Relaxed structures: Im-3m Na(110) on Cmcm Pd3S(110)

9 cells of Na(110) on 4 of Pd3S(110), with [1-11] along [1-1-1]; the film is strained by +2.6% and +0.4% in the plane and −0.7% along its normal. The learned potential PET-MAD placed the film on the substrate, for up to three pairs of terminations. DFT then relaxed up to 6 Å on each side of the interface, with the rest of the substrate held and the rest of the film rigid, and the same atoms of each slab alone.

The interface (Na36Pd72S24), relaxed in r2SCAN+rVV10:
132
Lattice="9.1092 6.2993 0 -9.1092 6.2993 0 0 0 35.84" pbc="T T F"
Pd -0.386 1.571 6.795
Pd -4.941 7.871 6.795
Pd -0.386 7.871 6.795
Pd 4.169 7.871 6.795
S 1.857 1.577 7.174
S -2.698 7.877 7.174
S 1.857 7.877 7.174
S 6.411 7.877 7.174
Pd -4.028 4.722 8.041
Pd 0.526 4.722 8.041
Pd 5.081 4.722 8.041
Pd 0.526 11.021 8.041
Pd -1.766 3.18 8.622
Pd 2.789 3.18 8.622
Pd -6.322 6.268 8.616
Pd -1.767 6.268 8.616
Pd 2.788 6.268 8.616
Pd 7.342 6.268 8.616
Pd -1.766 9.479 8.622
Pd 2.789 9.479 8.622
Pd 0.539 1.577 9.313
Pd -4.015 7.877 9.313
Pd 0.539 7.877 9.313
Pd 5.094 7.877 9.313
S -5.334 4.728 9.946
S -0.779 4.728 9.946
S 3.775 4.728 9.946
S -0.779 11.027 9.946
Pd -3.089 4.727 10.639
Pd 1.465 4.727 10.639
Pd 6.02 4.727 10.639
Pd 1.465 11.027 10.639
Pd -1.789 1.575 10.97
Pd -6.343 7.874 10.97
Pd -1.789 7.874 10.97
Pd 2.766 7.874 10.97
S 0.432 1.576 11.585
S -4.123 7.876 11.585
S 0.432 7.876 11.585
S 4.986 7.876 11.585
Pd -5.398 4.724 12.29
Pd -0.843 4.724 12.29
Pd 3.711 4.724 12.29
Pd -0.843 11.024 12.29
Pd -3.152 3.15 12.941
Pd 1.403 3.15 12.941
Pd -7.706 6.299 12.941
Pd -3.152 6.299 12.941
Pd 1.403 6.299 12.941
Pd 5.957 6.299 12.941
Pd -3.152 9.449 12.941
Pd 1.403 9.449 12.941
Pd -0.906 1.575 13.592
Pd -5.46 7.874 13.592
Pd -0.906 7.874 13.592
Pd 3.649 7.874 13.592
S -6.699 4.729 14.278
S -2.175 4.732 14.299
S 2.399 4.726 14.266
S -2.152 11.021 14.276
Pd 4.616 4.734 14.95
Pd 0.076 11.075 14.933
Pd -4.483 4.762 14.952
Pd 0.04 4.907 14.954
Pd 1.353 1.546 15.225
Pd 5.907 7.878 15.216
Pd 1.362 7.706 15.26
Pd -3.166 7.928 15.272
S -0.938 1.643 15.88
S 3.676 7.864 15.933
S -5.441 7.959 15.915
S -0.877 7.688 16
Pd 2.261 5.096 16.54
Pd -2.279 4.688 16.641
Pd -6.812 4.904 16.606
Pd -2.287 10.918 16.555
Pd 0.088 3.219 17.101
Pd 0.176 9.393 17.135
Pd 8.941 6.349 17.275
Pd -4.39 6.417 17.273
Pd 4.691 6.351 17.349
Pd 4.408 9.525 17.298
Pd 4.348 3.265 17.353
Pd -0.144 6.289 17.716
Pd -2.332 1.964 17.759
Pd -6.875 7.61 17.775
Pd 2.268 7.666 17.837
Pd -2.295 8.35 17.87
S 0.902 11.056 18.618
Pd 1.986 3.827 18.833
S -3.792 4.74 18.815
S 5.404 4.677 18.871
Pd -1.378 10.834 19.094
Pd -1.558 4.138 19.295
Pd -6.063 5.325 19.296
Na 0.162 1.862 19.732
S 0.448 5.234 19.788
Na 0.315 8.379 19.877
Na 3.215 5.912 20.022
Na -5.237 8.162 19.964
Na -2.289 6.639 20.072
Na 6.39 6.91 20.133
Na 3.736 9.06 20.06
Na -2.732 9.858 21.242
Na 0.651 11.657 21.196
Na -2.196 3.506 22.204
Na -5.311 5.581 22.51
Na 0.704 5.617 22.555
Na 3.948 7.637 23.329
Na 0.92 1.614 23.384
Na 3.766 3.649 23.357
Na 7.087 5.832 23.483
Na -2.373 7.567 23.548
Na 0.801 9.446 23.459
Na 0.819 3.503 26.171
Na -2.218 5.603 26.171
Na 3.855 5.603 26.171
Na -5.254 7.703 26.171
Na 0.819 7.703 26.171
Na 6.891 7.703 26.171
Na -2.218 9.803 26.171
Na 3.855 9.803 26.171
Na 0.819 11.902 26.171
Na 0.819 1.408 29.106
Na -2.217 3.507 29.106
Na 3.855 3.507 29.106
Na -5.254 5.607 29.106
Na 0.819 5.607 29.106
Na 6.892 5.607 29.106
Na -2.217 7.707 29.106
Na 3.855 7.707 29.106
Na 0.819 9.807 29.106

The strained slab of Im-3m Na(110) alone (Na36), relaxed in r2SCAN+rVV10:
36
Lattice="9.1092 6.2993 0 -9.1092 6.2993 0 0 0 22.4" pbc="T T F"
Na 0.82 3.512 6.831
Na -2.219 5.614 6.825
Na 3.843 5.623 6.817
Na -5.247 7.727 6.816
Na 0.809 7.722 6.819
Na 6.902 7.708 6.826
Na -2.218 9.841 6.825
Na 3.858 9.815 6.82
Na 0.822 11.927 6.824
Na 0.805 1.419 9.716
Na -2.232 3.511 9.715
Na 3.84 3.522 9.709
Na -5.258 5.628 9.707
Na 0.796 5.619 9.709
Na 6.885 5.621 9.721
Na -2.225 7.73 9.707
Na 3.834 7.715 9.71
Na 0.815 9.822 9.713
Na 0.81 3.522 12.65
Na -2.227 5.622 12.65
Na 3.846 5.622 12.65
Na -5.263 7.721 12.65
Na 0.81 7.721 12.65
Na 6.882 7.721 12.65
Na -2.227 9.821 12.65
Na 3.846 9.821 12.65
Na 0.81 11.921 12.65
Na 0.81 1.426 15.584
Na -2.226 3.526 15.584
Na 3.846 3.526 15.584
Na -5.263 5.626 15.584
Na 0.81 5.626 15.584
Na 6.883 5.626 15.584
Na -2.227 7.725 15.584
Na 3.846 7.725 15.584
Na 0.81 9.825 15.584

The interface (Na36Pd72S24), relaxed in r2SCAN+rVV10:
132
Lattice="9.1092 6.2993 0 -9.1092 6.2993 0 0 0 35.84" pbc="T T F"
Pd -1.843 4.106 6.805
Pd 2.712 4.106 6.805
Pd -1.843 10.405 6.805
Pd 2.712 10.405 6.805
Pd 0.256 1.739 7.016
Pd -4.299 8.038 7.016
Pd 0.256 8.038 7.016
Pd 4.81 8.038 7.016
S -2.038 1.783 7.119
S 2.516 1.783 7.119
S -2.038 8.082 7.119
S 2.516 8.082 7.119
Pd -4.052 4.521 8.304
Pd 0.503 4.521 8.304
Pd 5.058 4.521 8.304
Pd 0.503 10.82 8.304
Pd -6.284 6.282 8.657
Pd -1.73 6.282 8.657
Pd 2.825 6.282 8.657
Pd 7.379 6.282 8.657
Pd -1.75 2.934 9.163
Pd 2.805 2.934 9.163
Pd -1.75 9.233 9.163
Pd 2.805 9.233 9.163
Pd 0.544 1.288 9.65
Pd -4.01 7.587 9.65
Pd 0.544 7.587 9.65
Pd 5.099 7.587 9.65
S -5.397 4.754 10.202
S -0.843 4.754 10.202
S 3.712 4.754 10.202
S -0.843 11.053 10.202
Pd -3.114 4.874 10.867
Pd 1.441 4.874 10.867
Pd 5.995 4.874 10.867
Pd 1.441 11.173 10.867
Pd -1.786 1.366 11.293
Pd -6.341 7.665 11.293
Pd -1.786 7.665 11.293
Pd 2.768 7.665 11.293
S 0.421 1.575 11.892
S -4.133 7.874 11.892
S 0.421 7.874 11.892
S 4.976 7.874 11.892
Pd -5.398 4.724 12.591
Pd -0.843 4.724 12.591
Pd 3.711 4.724 12.591
Pd -0.843 11.024 12.591
Pd -3.152 3.15 13.242
Pd 1.403 3.15 13.242
Pd -7.706 6.299 13.242
Pd -3.152 6.299 13.242
Pd 1.403 6.299 13.242
Pd 5.957 6.299 13.242
Pd -3.152 9.449 13.242
Pd 1.403 9.449 13.242
Pd -0.905 1.587 13.888
Pd -5.463 7.904 13.89
Pd -0.907 7.898 13.88
Pd 3.647 7.881 13.88
S -6.714 4.715 14.583
S -2.185 4.718 14.629
S 2.387 4.713 14.611
S -2.156 11.021 14.598
Pd 0.042 4.747 15.229
Pd 4.62 4.696 15.243
Pd -4.506 4.724 15.253
Pd 0.07 11.061 15.254
Pd 1.35 1.562 15.539
Pd -3.213 7.888 15.527
Pd 1.353 7.885 15.543
Pd 5.91 7.852 15.528
S -0.911 1.538 16.189
S 3.634 7.776 16.166
S -5.479 7.94 16.196
S -0.928 7.924 16.166
Pd 2.286 10.983 16.916
Pd -2.414 4.715 17.014
Pd 2.214 4.715 16.987
Pd -2.232 11.031 16.955
Pd -0.164 3.202 17.516
Pd -0.144 6.3 17.526
Pd 0.026 0.041 17.628
Pd 4.561 3.174 17.594
Pd 4.552 6.234 17.557
Pd -4.697 6.345 17.576
Pd 4.427 9.346 17.556
Pd -0.019 9.436 17.577
Pd 2.189 1.907 18.107
Pd 2.234 7.566 18.123
Pd -2.345 7.806 18.097
Pd 6.786 7.887 18.108
S 1.077 10.997 18.947
S -3.868 4.678 18.984
S 5.624 4.722 18.983
S 0.808 4.756 18.955
Na 3.124 4.471 20.005
Na -1.619 5.393 20.001
Na -0.081 2.166 20.131
Na -6.143 6.367 20.062
Na 0.107 8.019 20.053
Na 3.056 9.554 20.061
Na 5.072 7.216 20.234
Na -1.194 11.482 20.18
Na -3.646 8.599 20.389
Na 2.47 2.436 23.138
Na -3.623 2.87 23.136
Na 2.424 7.053 23.056
Na 5.322 4.797 23.203
Na -3.704 6.594 23.238
Na -0.818 0.625 23.346
Na -0.358 4.75 23.27
Na -0.913 8.873 23.306
Na 2.06 11.001 23.257
Na -0.739 2.637 26.134
Na -3.775 4.737 26.134
Na 2.298 4.737 26.134
Na -6.811 6.837 26.134
Na -0.739 6.837 26.134
Na 5.334 6.837 26.134
Na -3.775 8.937 26.134
Na 2.298 8.937 26.134
Na -0.739 11.037 26.134
Na -0.738 0.542 29.069
Na -3.775 2.641 29.069
Na 2.298 2.641 29.069
Na -6.811 4.741 29.069
Na -0.738 4.741 29.069
Na 5.334 4.741 29.069
Na -3.775 6.841 29.069
Na 2.298 6.841 29.069
Na -0.738 8.941 29.069

The interface (Na36Pd72S24), relaxed in r2SCAN+rVV10:
132
Lattice="9.1092 6.2993 0 -9.1092 6.2993 0 0 0 35.84" pbc="T T F"
S -1.406 1.577 6.727
S -5.961 7.877 6.727
S -1.406 7.876 6.727
S 3.148 7.877 6.727
Pd -2.531 4.716 7.485
Pd 2.023 4.716 7.485
Pd 6.578 4.716 7.485
Pd 2.023 11.015 7.485
Pd -0.294 3.124 8.031
Pd 4.261 3.124 8.031
Pd -4.848 6.319 8.021
Pd -0.293 6.319 8.021
Pd 4.261 6.319 8.021
Pd 8.816 6.319 8.021
Pd -0.294 9.423 8.031
Pd 4.261 9.423 8.031
Pd 1.915 1.57 8.637
Pd -2.64 7.869 8.637
Pd 1.915 7.869 8.637
Pd 6.47 7.869 8.637
S -3.907 4.725 9.332
S 0.647 4.725 9.332
S 5.202 4.725 9.332
S 0.647 11.024 9.332
Pd -6.224 4.731 10.056
Pd -1.67 4.731 10.056
Pd 2.885 4.731 10.056
Pd -1.67 11.031 10.056
Pd -0.415 1.57 10.381
Pd -4.97 7.869 10.381
Pd -0.415 7.869 10.381
Pd 4.139 7.869 10.381
S 1.817 1.576 10.994
S -2.737 7.875 10.994
S 1.817 7.875 10.994
S 6.372 7.875 10.994
Pd -3.993 4.722 11.68
Pd 0.561 4.722 11.68
Pd 5.116 4.722 11.68
Pd 0.561 11.021 11.68
Pd -1.749 3.15 12.357
Pd 2.805 3.15 12.357
Pd -6.304 6.299 12.357
Pd -1.749 6.299 12.357
Pd 2.805 6.299 12.357
Pd 7.36 6.299 12.357
Pd -1.749 9.449 12.357
Pd 2.805 9.449 12.357
Pd 0.497 1.575 13.008
Pd -4.058 7.874 13.008
Pd 0.497 7.874 13.008
Pd 5.052 7.874 13.008
S -0.692 4.751 13.624
S -5.275 4.728 13.654
S 3.755 4.703 13.731
S -0.767 11.026 13.663
Pd -3.031 4.666 14.232
Pd 1.468 11.04 14.206
Pd 5.943 4.697 14.354
Pd 1.498 4.837 14.427
Pd -1.784 1.43 14.702
Pd 2.713 7.807 14.728
Pd -1.784 7.913 14.698
Pd -6.315 8.118 14.804
S 4.976 7.784 15.275
S 0.512 1.846 15.424
S -4.007 7.817 15.426
S 0.449 7.814 15.406
Pd -0.748 3.893 15.751
Pd -5.454 4.739 15.916
Pd -1.003 11.271 15.892
Pd 3.671 4.737 16.105
Pd -7.748 6.275 16.39
Pd -3.274 3.164 16.472
Pd -2.899 6.035 16.491
Pd 1.176 9.684 16.453
Pd 5.845 6.326 16.777
Pd -3.223 9.465 16.797
Pd 1.465 6.393 16.921
Pd 1.545 3.151 17.158
Pd -5.273 7.256 17.335
Pd -0.901 1.452 17.422
Pd -0.972 7.857 17.444
Pd 3.439 8.41 17.354
Pd -0.639 5.114 18.123
S 1.72 11.105 18.302
S -2.796 4.423 18.362
S 6.189 4.795 18.47
Pd -0.582 11.297 18.537
Pd -5.111 4.671 18.627
Pd 3.898 6.045 18.626
S 1.788 4.915 18.731
Pd -7.59 7.113 18.889
Pd 5.791 8.393 18.877
Na 3.941 3.143 18.987
Pd 1.083 8.876 18.954
Pd -3.012 6.758 19.066
Na 0 2.94 19.873
Na -1.826 9.14 20.027
Na 0.076 6.616 20.29
Na 7.067 6.554 20.405
Na 3.448 8.567 20.383
Na -5.392 6.797 20.623
Na -2.895 4.374 21.012
Na 1 11.057 20.967
Na 3.297 5.449 21.399
Na -2.552 7.089 23.007
Na 0.326 0.816 23.205
Na 0.972 8.453 23.221
Na 5.74 8.178 23.259
Na 3.421 2.531 23.388
Na 0.108 4.516 23.397
Na -2.356 10.774 23.354
Na -5.58 4.776 23.498
Na 0.451 2.503 26.19
Na -2.585 4.603 26.19
Na 3.487 4.603 26.19
Na -5.622 6.702 26.19
Na 0.451 6.702 26.19
Na 6.524 6.702 26.19
Na -2.585 8.802 26.19
Na 3.488 8.802 26.19
Na 0.451 10.902 26.19
Na 0.451 0.407 29.124
Na -2.585 2.507 29.124
Na 3.488 2.507 29.124
Na -5.622 4.606 29.124
Na 0.451 4.606 29.124
Na 6.524 4.606 29.124
Na -2.585 6.706 29.124
Na 3.488 6.706 29.124
Na 0.451 8.806 29.124
